Relaxed structures from a DFT study of these cases:
- a Si dangling bond (backed by two Si and one O) with P in place of the Si near the interface of Al2O3 on Si(001)
- a Si dangling bond (backed by two Si and one O) near the interface of Al2O3 on Si(001)

They can include metastable forms and reference structures, such as a clean host or a free molecule. Learned potentials proposed many of the starting structures, and made any amorphous part.

A periodic cell (Al54H3O93PSi103, charge -2), relaxed in r2SCAN:
254
Lattice="10.8885 0 0 0 10.8885 0 0.0498 0.3116 31.9149" pbc="T T T"
O 1.391 4.194 0.09
O 3.99 7.079 0.122
Si 8.332 2.571 0.535
Si 0.193 5.267 0.547
Si 5.065 5.903 0.529
Si 5.974 10.404 0.498
Si 10.663 0.447 0.668
Si 2.518 3.148 0.719
Si 3.003 8.237 0.745
Si 7.702 8.734 0.654
Si 6.836 1.319 1.837
Si 1.344 6.934 1.824
Si 9.514 4.145 1.893
Si 6.762 6.947 1.855
Si 9.468 9.684 1.874
Si 1.389 1.519 1.987
Si 4.072 4.313 1.981
Si 4.285 9.654 2.022
Si 5.479 2.811 3.159
Si 8.158 5.564 3.186
Si 10.884 8.293 3.182
Si 2.804 0.122 3.256
Si 8.174 0.113 3.348
Si 10.85 2.831 3.341
Si 2.673 5.628 3.321
Si 5.508 8.239 3.398
Si 4.121 1.51 4.614
Si 6.813 4.181 4.566
Si 9.521 6.934 4.578
Si 1.38 9.639 4.574
Si 9.526 1.469 4.702
Si 1.347 4.219 4.66
Si 4.067 6.921 4.694
Si 6.854 9.617 4.721
Si 0.032 0.091 5.988
Si 5.456 0.127 6.008
Si 2.734 2.844 5.986
Si 8.151 2.854 6.004
Si 5.446 5.517 5.977
Si 10.872 5.584 5.991
Si 2.709 8.298 6.006
Si 8.213 8.255 6.036
Si 6.81 6.883 7.348
Si 1.38 1.464 7.351
Si 6.813 1.482 7.385
Si 4.091 4.18 7.367
Si 9.522 4.212 7.36
Si 1.36 6.928 7.372
Si 4.08 9.646 7.363
Si 9.574 9.633 7.377
Si 2.721 0.101 8.731
Si 8.197 0.108 8.729
Si 5.438 2.829 8.745
Si 10.886 2.824 8.705
Si 2.732 5.549 8.722
Si 8.165 5.551 8.734
Si 5.453 8.259 8.704
Si 0.02 8.284 8.752
Si 4.085 1.44 10.09
Si 9.542 1.474 10.118
Si 1.349 4.185 10.072
Si 6.813 4.188 10.1
Si 4.113 6.894 10.092
Si 9.517 6.938 10.083
Si 1.373 9.636 10.126
Si 6.829 9.613 10.07
Si 2.705 2.801 11.416
Si 10.856 5.559 11.414
Si 2.747 8.248 11.446
Si 5.474 10.966 11.428
Si 8.144 2.82 11.475
Si 5.503 5.564 11.484
Si 8.169 8.275 11.483
Si 10.888 10.988 11.503
Si 4.12 4.124 12.725
Si 6.798 1.421 12.843
Si 1.373 1.472 12.846
Si 9.456 4.263 12.798
Si 1.348 6.886 12.768
Si 4.165 9.567 12.787
Si 6.869 6.92 12.914
Si 9.493 9.641 12.885
Si 2.773 5.491 14.014
Si 10.806 2.905 14.091
Si 2.83 10.936 14.105
Si 5.432 2.802 14.174
Si 10.884 8.233 14.164
Si 5.5 8.278 14.266
Si 8.115 10.999 14.301
Si 8.184 5.555 14.355
Si 1.431 4.142 15.38
Si 4.147 6.732 15.417
Si 1.415 9.62 15.413
Si 9.444 1.645 15.545
Si 4.089 1.424 15.578
Si 6.606 4.225 15.626
Si 9.623 6.944 15.705
Si 6.788 9.627 15.775
Si 0.411 0.572 16.459
Si 2.152 2.239 16.584
Si 2.67 8.054 16.656
P 4.94 5.153 16.791
Si 0.509 5.752 16.782
Si 7.845 2.752 17.044
Si 5.586 0.373 17.119
Si 8.165 8.206 17.122
O 1.538 6.974 17.241
O 6.955 1.34 17.524
O 7.22 6.991 17.513
O 3.572 8.7 17.813
H 0.083 0.305 17.883
O 2.225 2.325 18.247
O 0.438 4.969 18.221
O 8.78 9.024 18.369
O 8.161 3.384 18.465
O 5.177 0.324 18.736
Al 6.35 6.132 18.789
Al 1.678 0.846 19.339
Al 1.188 3.624 19.276
O 1.494 10.039 19.27
Al 7.048 0.907 19.425
O 2.624 4.712 19.525
O 5.444 7.486 19.517
Al 3.802 8.194 19.457
O 8.808 0.696 19.683
O 5.641 4.7 19.679
O 7.912 5.691 19.712
Al 1.2 6.073 19.702
O 0.432 2.066 19.776
O 10.692 7.213 20.046
O 2.263 7.489 20.006
Al 8.701 9.741 19.974
Al 7.419 3.934 20.116
O 6.576 2.29 20.339
Al 0.874 8.786 20.345
O 6.908 10.17 20.308
O 3 0.975 20.516
Al 4.093 4.507 20.459
Al 4.543 10.97 20.452
O 0.445 4.688 20.604
Al 9.05 6.695 20.575
Al 9.853 1.705 20.676
O 4.381 9.273 20.737
O 10.228 9.685 20.849
Al 6.146 8.457 20.971
O 9.065 3.247 21.133
O 8.13 8.195 21.061
O 4.223 3.091 21.529
O 3.495 5.529 21.931
O 6.167 6.775 21.863
O 5.218 0.739 21.981
Al 2.986 1.892 22.032
O 6.906 4.103 22.038
O 10.579 0.995 22.141
Al 5.881 2.512 22.05
Al 10.388 4.57 22.057
O 9.06 5.788 22.133
O 1.43 9.213 22.109
O 1.679 3.108 22.343
Al 10.719 10.065 22.545
Al 4.706 6.513 22.717
O 6.31 9.171 22.764
O 7.393 1.716 22.915
Al 8.351 3.187 22.912
Al 2.218 4.7 22.865
Al 8.243 8.489 22.884
Al 6.72 10.954 22.93
O 0.749 5.657 23.001
Al 7.218 5.67 23.003
O 10.031 8.331 23.183
O 2.22 0.912 23.284
O 4.018 7.984 23.299
O 8.425 10.263 23.314
Al 0.55 2.017 23.38
O 10.132 3.311 23.366
Al 2.459 8.764 23.414
O 5.244 2.737 23.942
Al 0.052 7.017 23.921
O 5.503 5.605 23.984
O 7.743 7.174 23.973
O 7.98 4.408 24.25
Al 5.038 9.183 24.258
O 10.922 10.666 24.322
O 2.977 4.223 24.403
O 5.746 10.843 24.518
O 1.502 7.823 24.579
Al 4.75 4.239 24.657
O 3.176 9.75 24.762
Al 9.26 10.448 24.873
Al 2.017 0.42 25.011
Al 5.017 1.42 25.057
O 1.007 2.123 25.204
O 10.294 6.173 25.338
Al 8.888 5.101 25.543
O 3.384 1.568 25.644
Al 7.444 7.696 25.627
O 5.761 8.317 25.66
Al 2.332 3.154 25.776
O 8.617 9.04 25.76
O 8.623 0.606 26.199
Al 2.049 8.485 26.171
O 5.857 1.998 26.533
O 4.517 4.35 26.453
O 7.761 6.129 26.451
O 1.454 10.245 26.491
O 1.865 4.889 26.619
O 3.505 7.452 26.749
O 9.874 4.249 26.788
Al 0.293 5.777 26.894
Al 3.437 5.719 27.026
Al 7.361 1.369 27.12
O 0.832 7.545 27.179
Al 5.221 8.129 27.416
Al 8.255 9.762 27.393
Al 4.742 2.876 27.648
O 2.775 2.874 27.686
O 7.26 8.318 27.74
Al 0.427 10.87 27.773
Al 9.673 2.989 27.952
O 9.956 9.742 28.022
O 7.962 2.657 28.127
Al 7.634 6.613 28.171
O 7.063 10.915 28.208
O 10.638 1.545 28.316
O 5.674 6.548 28.256
O 4.692 9.432 28.39
Al 10.68 8.14 28.49
O 9.45 6.918 28.557
Al 1.914 4.218 28.716
O 0.504 5.252 28.673
O 4.453 1.369 28.783
O 3.339 5.285 28.809
Al 2.723 1.567 28.931
O 5.62 3.783 28.933
O 1.815 10.968 28.971
Al 5.467 10.767 29.109
O 7.966 5.236 29.29
Al 5.013 5.4 29.394
Al 7.306 3.636 29.497
Al 9.817 5.419 29.607
O 9.883 3.517 29.659
O 1.653 2.747 29.831
O 0.604 8.58 29.903
Al 10.875 2.109 30.142
Al 1.41 9.96 30.392
O 5.695 10.897 30.843
O 0.388 0.46 31.025
O 5.495 5.555 31.029
O 7.515 3.156 31.133
O 10.269 5.992 31.182
H 8.163 8.66 31.185
H 3.36 2.814 31.551
O 2.589 9.633 31.563
O 9.76 1.995 31.885

A periodic cell (Al54H3O93PSi103), relaxed in r2SCAN:
254
Lattice="10.8885 0 0 0 10.8885 0 0.0498 0.3116 31.9149" pbc="T T T"
O 1.448 4.242 0.041
O 4.033 7.095 0.109
Si 8.368 2.582 0.547
Si 0.235 5.296 0.526
Si 5.105 5.922 0.53
Si 6.004 10.43 0.492
Si 7.736 8.764 0.639
Si 10.696 0.442 0.678
Si 2.562 3.189 0.696
Si 3.04 8.256 0.717
Si 6.866 1.339 1.841
Si 1.382 6.962 1.81
Si 6.804 6.974 1.839
Si 9.563 4.167 1.876
Si 9.495 9.699 1.882
Si 1.431 1.55 1.959
Si 4.106 4.342 1.982
Si 4.312 9.68 2.001
Si 2.843 0.158 3.236
Si 5.516 2.842 3.154
Si 8.206 5.593 3.165
Si 0.035 8.317 3.175
Si 8.208 0.139 3.349
Si 0.008 2.858 3.323
Si 2.71 5.661 3.313
Si 5.544 8.27 3.374
Si 6.858 4.22 4.548
Si 4.158 1.541 4.602
Si 1.385 4.249 4.646
Si 9.56 6.96 4.565
Si 1.42 9.676 4.555
Si 9.568 1.503 4.686
Si 4.11 6.96 4.678
Si 6.884 9.644 4.709
Si 0.075 0.129 5.971
Si 5.493 0.161 5.992
Si 2.774 2.878 5.972
Si 8.197 2.894 5.984
Si 0.024 5.616 5.976
Si 5.497 5.563 5.959
Si 2.753 8.34 5.985
Si 8.25 8.286 6.019
Si 1.418 1.501 7.34
Si 4.138 4.226 7.334
Si 9.564 4.248 7.346
Si 6.855 6.926 7.347
Si 1.404 6.968 7.344
Si 4.118 9.686 7.349
Si 9.613 9.669 7.349
Si 6.854 1.522 7.358
Si 2.762 0.142 8.719
Si 8.24 0.15 8.695
Si 0.038 2.866 8.693
Si 5.483 2.881 8.709
Si 2.783 5.594 8.687
Si 8.219 5.592 8.726
Si 0.064 8.325 8.719
Si 5.49 8.312 8.695
Si 1.409 4.233 10.039
Si 4.129 1.506 10.053
Si 9.576 1.509 10.094
Si 6.855 4.228 10.076
Si 4.143 6.941 10.073
Si 9.584 6.981 10.068
Si 1.404 9.674 10.103
Si 6.873 9.676 10.05
Si 5.528 0.175 11.395
Si 2.749 2.849 11.392
Si 0.062 5.614 11.396
Si 5.542 5.611 11.448
Si 2.772 8.291 11.433
Si 8.221 8.325 11.441
Si 0.035 0.14 11.478
Si 8.183 2.859 11.451
Si 4.166 4.176 12.7
Si 9.544 4.29 12.726
Si 4.19 9.67 12.702
Si 1.408 1.517 12.813
Si 1.411 6.932 12.814
Si 6.838 1.497 12.864
Si 6.915 6.969 12.854
Si 9.528 9.684 12.859
Si 2.857 5.51 14.05
Si 10.847 2.936 14.066
Si 5.543 8.396 14.13
Si 2.857 10.991 14.067
Si 5.447 2.883 14.195
Si 8.273 5.585 14.238
Si 10.889 8.279 14.172
Si 8.158 0.149 14.288
Si 4.239 6.906 15.333
Si 1.445 4.182 15.376
Si 1.451 9.665 15.376
Si 9.487 1.671 15.532
Si 4.093 1.474 15.568
Si 6.786 4.279 15.563
Si 9.608 6.948 15.688
Si 6.766 9.687 15.726
Si 0.45 0.596 16.424
Si 2.151 2.274 16.584
Si 2.7 8.112 16.617
Si 0.52 5.801 16.762
P 5.634 5.825 16.824
Si 7.919 2.759 17.048
Si 7.97 8.097 17.013
Si 5.581 0.431 17.102
O 6.859 6.868 17.245
O 1.584 7.006 17.162
O 6.943 1.399 17.511
O 3.592 8.735 17.798
H 0.133 0.305 17.851
O 2.195 2.347 18.246
O 0.418 5.034 18.206
O 8.489 8.727 18.403
O 8.271 3.356 18.482
O 5.187 0.363 18.74
Al 1.057 3.623 19.248
Al 1.608 0.847 19.291
O 1.495 10.024 19.275
Al 7.011 0.883 19.413
Al 3.741 8.261 19.449
O 8.773 0.605 19.594
O 2.498 4.668 19.58
O 5.452 7.634 19.556
O 0.334 2.048 19.678
Al 1.165 6.045 19.75
O 5.421 4.685 19.802
O 7.914 5.622 19.849
Al 8.638 9.632 19.934
Al 6.245 6.156 19.982
O 2.253 7.47 19.995
Al 7.608 3.784 20.147
O 10.692 7.203 20.089
O 6.573 2.289 20.321
O 6.901 10.163 20.332
Al 0.859 8.777 20.35
Al 4.434 11.073 20.429
O 2.89 1.033 20.514
Al 9.82 1.601 20.623
Al 3.907 4.42 20.553
O 0.283 4.674 20.577
Al 9.116 6.635 20.693
O 4.286 9.376 20.715
O 10.169 9.626 20.798
Al 6.036 8.682 20.98
O 8.082 8.111 21.09
O 9.06 3.134 21.158
O 4.133 3.033 21.619
O 6.09 6.64 21.746
O 5.218 0.726 21.933
O 10.61 0.931 22.037
O 6.922 4.061 22.047
O 3.406 5.493 21.984
Al 2.82 1.899 22.059
Al 5.845 2.496 22.065
Al 10.431 4.439 22.141
O 1.38 9.209 22.106
O 9.078 5.692 22.223
O 1.529 3.106 22.375
Al 10.643 10.034 22.511
Al 4.648 6.468 22.73
O 6.225 9.132 22.747
O 7.364 1.668 22.905
Al 8.211 8.447 22.892
Al 6.67 10.926 22.908
Al 8.324 3.117 22.966
Al 2.175 4.641 22.962
O 0.72 5.602 23.051
Al 7.225 5.576 23.088
O 10 8.302 23.176
O 8.359 10.22 23.249
O 2.18 0.884 23.331
O 3.983 7.961 23.262
O 10.07 3.17 23.44
Al 2.431 8.77 23.405
Al 0.431 1.809 23.502
Al 10.909 6.99 23.944
O 5.292 2.731 23.962
O 5.49 5.571 23.961
O 7.656 7.145 23.952
O 10.758 10.818 24.24
O 7.952 4.348 24.302
Al 4.987 9.173 24.277
O 2.996 4.134 24.419
O 5.739 10.825 24.504
O 1.469 7.84 24.57
Al 4.757 4.21 24.697
O 3.206 9.754 24.727
Al 9.143 10.486 24.836
Al 2.15 0.444 25.086
Al 5.081 1.423 25.088
O 1.044 2.061 25.288
O 10.254 6.157 25.353
Al 8.873 5.06 25.587
Al 7.404 7.677 25.643
O 5.715 8.285 25.646
O 3.451 1.577 25.696
O 8.558 9.047 25.696
Al 2.32 3.164 25.845
O 8.565 0.611 26.185
Al 2.01 8.444 26.191
O 7.724 6.095 26.442
O 1.44 10.225 26.434
O 4.501 4.349 26.477
O 1.853 4.914 26.547
O 5.883 2.021 26.56
O 9.875 4.223 26.807
O 3.477 7.439 26.756
Al 0.285 5.748 26.909
Al 3.396 5.706 27.056
Al 7.362 1.374 27.175
O 0.807 7.524 27.176
Al 5.191 8.112 27.416
Al 8.233 9.754 27.361
O 2.741 2.895 27.728
Al 4.733 2.869 27.673
O 7.257 8.289 27.678
Al 0.414 10.864 27.741
Al 9.678 2.981 27.994
O 9.942 9.725 27.956
O 7.967 2.651 28.177
Al 7.621 6.589 28.169
O 7.057 10.889 28.213
O 10.622 1.522 28.333
O 5.661 6.545 28.263
O 4.687 9.428 28.378
O 9.444 6.888 28.525
Al 10.65 8.134 28.478
O 0.52 5.229 28.677
O 4.437 1.357 28.771
O 3.322 5.282 28.839
Al 2.708 1.545 28.944
Al 1.912 4.197 28.862
O 1.804 10.943 28.931
O 5.606 3.78 28.953
Al 5.459 10.756 29.117
O 7.966 5.227 29.294
Al 5.006 5.402 29.414
Al 7.288 3.639 29.53
Al 9.819 5.412 29.616
O 9.91 3.517 29.683
O 1.652 2.697 29.889
O 0.573 8.582 29.882
Al 10.857 2.078 30.178
Al 1.408 9.944 30.374
O 5.707 10.919 30.838
O 0.398 0.432 31.029
O 5.526 5.557 31.033
O 7.537 3.163 31.154
O 10.297 6.017 31.167
H 8.206 8.698 31.17
H 3.427 2.877 31.532
O 2.625 9.62 31.504
O 9.788 1.989 31.883

A periodic cell (Al54H3O93PSi103), relaxed in r2SCAN:
254
Lattice="10.8885 0 0 0 10.8885 0 0.0498 0.3116 31.9149" pbc="T T T"
O 1.428 4.223 0.068
O 4.011 7.086 0.121
Si 8.353 2.578 0.544
Si 0.221 5.284 0.537
Si 5.085 5.913 0.532
Si 5.992 10.422 0.491
Si 7.721 8.75 0.644
Si 10.681 0.444 0.671
Si 2.545 3.169 0.708
Si 3.021 8.249 0.73
Si 6.853 1.33 1.841
Si 1.366 6.949 1.821
Si 6.786 6.962 1.845
Si 9.544 4.157 1.883
Si 9.482 9.691 1.877
Si 1.412 1.535 1.97
Si 4.091 4.328 1.986
Si 4.301 9.671 2.007
Si 2.825 0.141 3.242
Si 5.499 2.826 3.158
Si 8.184 5.579 3.171
Si 0.015 8.305 3.18
Si 8.192 0.124 3.349
Si 10.876 2.844 3.33
Si 2.694 5.644 3.321
Si 5.527 8.256 3.381
Si 4.14 1.523 4.607
Si 6.839 4.202 4.554
Si 9.54 6.945 4.571
Si 1.401 9.658 4.561
Si 9.55 1.485 4.692
Si 1.368 4.231 4.653
Si 4.093 6.942 4.684
Si 6.869 9.628 4.714
Si 0.055 0.108 5.977
Si 5.473 0.14 5.997
Si 2.754 2.857 5.979
Si 8.175 2.873 5.989
Si 5.478 5.543 5.965
Si 10.892 5.596 5.981
Si 2.732 8.318 5.991
Si 8.229 8.266 6.027
Si 1.399 1.478 7.349
Si 4.119 4.204 7.34
Si 6.834 1.499 7.364
Si 9.544 4.225 7.351
Si 1.383 6.945 7.351
Si 6.835 6.901 7.356
Si 9.594 9.647 7.356
Si 4.098 9.663 7.355
Si 2.74 0.114 8.727
Si 8.218 0.124 8.702
Si 0.014 2.839 8.7
Si 5.462 2.855 8.715
Si 2.76 5.568 8.693
Si 8.198 5.563 8.736
Si 0.043 8.3 8.726
Si 5.466 8.284 8.703
Si 1.385 4.207 10.043
Si 4.107 1.48 10.058
Si 9.555 1.477 10.104
Si 6.836 4.194 10.086
Si 4.117 6.913 10.082
Si 9.564 6.954 10.074
Si 1.381 9.645 10.114
Si 6.85 9.647 10.055
Si 5.504 0.145 11.398
Si 2.718 2.816 11.395
Si 0.041 5.585 11.403
Si 2.744 8.257 11.447
Si 8.201 8.299 11.447
Si 8.161 2.82 11.467
Si 5.517 5.577 11.451
Si 10.899 10.995 11.493
Si 4.137 4.141 12.698
Si 9.533 4.251 12.73
Si 4.16 9.646 12.704
Si 1.385 1.485 12.825
Si 1.377 6.901 12.835
Si 6.893 6.935 12.849
Si 6.818 1.445 12.878
Si 9.504 9.647 12.878
Si 10.827 2.899 14.084
Si 2.82 5.461 14.056
Si 5.526 8.371 14.117
Si 2.827 10.954 14.082
Si 5.4 2.824 14.182
Si 8.254 5.551 14.228
Si 10.854 8.244 14.208
Si 8.137 10.987 14.321
Si 4.176 6.92 15.302
Si 1.427 4.136 15.404
Si 1.412 9.647 15.403
Si 6.777 4.206 15.511
Si 4.072 1.421 15.586
Si 9.463 1.64 15.554
Si 9.576 6.881 15.721
Si 6.727 9.621 15.757
Si 0.414 0.571 16.474
Si 2.143 2.23 16.622
Si 2.664 8.103 16.646
P 5.537 5.716 16.684
Si 0.511 5.754 16.799
Si 5.564 0.383 17.135
Si 7.876 2.728 17.056
Si 7.944 8.034 17.054
O 1.557 6.982 17.17
O 6.807 6.721 17.402
O 6.926 1.358 17.514
O 3.595 8.698 17.805
H 0.076 0.252 17.883
O 0.446 4.99 18.238
O 2.252 2.316 18.275
O 8.438 8.674 18.444
O 8.167 3.398 18.461
O 5.177 0.315 18.757
Al 6.362 6.176 19.203
Al 1.16 3.609 19.286
O 1.52 10.016 19.266
Al 1.654 0.833 19.356
Al 7.006 0.868 19.449
O 2.604 4.693 19.533
O 5.455 7.608 19.525
Al 3.765 8.252 19.473
O 8.771 0.611 19.603
O 0.37 2.047 19.683
O 5.582 4.709 19.706
O 7.962 5.692 19.749
Al 1.207 6.043 19.762
O 2.266 7.475 19.996
Al 8.625 9.643 19.975
O 10.71 7.19 20.08
Al 7.494 3.861 20.155
O 6.56 2.28 20.33
Al 0.873 8.775 20.354
O 6.879 10.149 20.363
O 2.953 0.991 20.544
Al 4.042 4.484 20.507
Al 4.49 10.997 20.483
Al 9.82 1.645 20.615
O 0.418 4.652 20.619
Al 9.099 6.686 20.667
O 4.322 9.305 20.774
O 10.191 9.636 20.783
O 9.04 3.182 21.107
O 8.111 8.157 21.116
Al 6.092 8.512 21.052
O 4.197 3.071 21.554
O 6.114 6.747 21.81
O 3.455 5.513 21.947
O 5.207 0.737 21.986
O 10.612 0.953 22.029
O 6.91 4.092 22.023
Al 2.937 1.893 22.073
Al 5.863 2.506 22.074
Al 10.427 4.506 22.119
O 1.396 9.217 22.099
O 9.08 5.725 22.169
O 1.625 3.082 22.379
Al 10.661 10.052 22.508
Al 4.671 6.505 22.728
O 6.273 9.157 22.796
O 7.378 1.7 22.904
Al 8.339 3.16 22.928
Al 2.207 4.66 22.914
Al 8.229 8.479 22.929
Al 6.697 10.944 22.935
O 0.745 5.628 23.035
Al 7.198 5.643 23.037
O 10.021 8.322 23.175
O 2.227 0.873 23.315
O 3.99 7.985 23.291
O 8.406 10.26 23.261
Al 0.493 1.869 23.438
O 10.103 3.213 23.374
Al 2.445 8.801 23.413
O 5.27 2.743 23.949
Al 0.046 7.013 23.941
O 5.496 5.591 23.966
O 7.709 7.155 23.979
O 10.82 10.807 24.241
O 7.971 4.388 24.256
Al 5.008 9.187 24.292
O 2.999 4.188 24.409
O 5.756 10.845 24.53
O 1.482 7.862 24.573
Al 4.76 4.234 24.687
O 3.207 9.762 24.765
Al 9.197 10.507 24.847
Al 2.124 0.457 25.071
Al 5.069 1.438 25.085
O 1.049 2.097 25.241
O 10.271 6.173 25.343
Al 8.875 5.087 25.56
O 3.44 1.595 25.686
Al 7.426 7.694 25.654
O 5.736 8.298 25.66
O 8.578 9.072 25.703
Al 2.328 3.183 25.817
O 8.601 0.638 26.189
Al 2.03 8.475 26.186
O 7.738 6.108 26.449
O 1.439 10.251 26.449
O 5.886 2.038 26.55
O 4.505 4.361 26.47
O 1.856 4.916 26.567
O 9.872 4.241 26.793
O 3.488 7.454 26.759
Al 0.286 5.766 26.902
Al 3.405 5.721 27.044
Al 7.37 1.389 27.156
O 0.819 7.542 27.174
Al 5.2 8.122 27.42
Al 8.247 9.77 27.366
O 2.751 2.899 27.714
Al 4.738 2.883 27.663
O 7.276 8.304 27.688
Al 0.418 10.877 27.753
Al 9.679 2.998 27.979
O 9.95 9.74 27.977
O 7.97 2.662 28.168
Al 7.631 6.602 28.173
O 7.062 10.908 28.202
O 10.633 1.543 28.327
O 5.675 6.56 28.271
O 4.695 9.435 28.387
O 9.453 6.901 28.535
Al 10.664 8.144 28.48
O 0.516 5.24 28.674
O 4.446 1.369 28.77
Al 1.916 4.209 28.813
O 3.329 5.293 28.828
Al 2.716 1.56 28.937
O 5.613 3.79 28.947
O 1.81 10.958 28.945
Al 5.467 10.77 29.11
O 7.969 5.239 29.302
Al 5.009 5.41 29.407
Al 7.295 3.647 29.522
Al 9.823 5.421 29.616
O 9.904 3.525 29.679
O 1.658 2.721 29.873
O 0.582 8.587 29.891
Al 10.867 2.096 30.163
Al 1.41 9.954 30.378
O 5.706 10.918 30.838
O 0.395 0.447 31.027
O 5.509 5.555 31.037
O 7.525 3.164 31.151
O 10.291 6.012 31.177
H 8.189 8.679 31.176
H 3.405 2.847 31.547
O 2.604 9.627 31.533
O 9.775 1.992 31.888
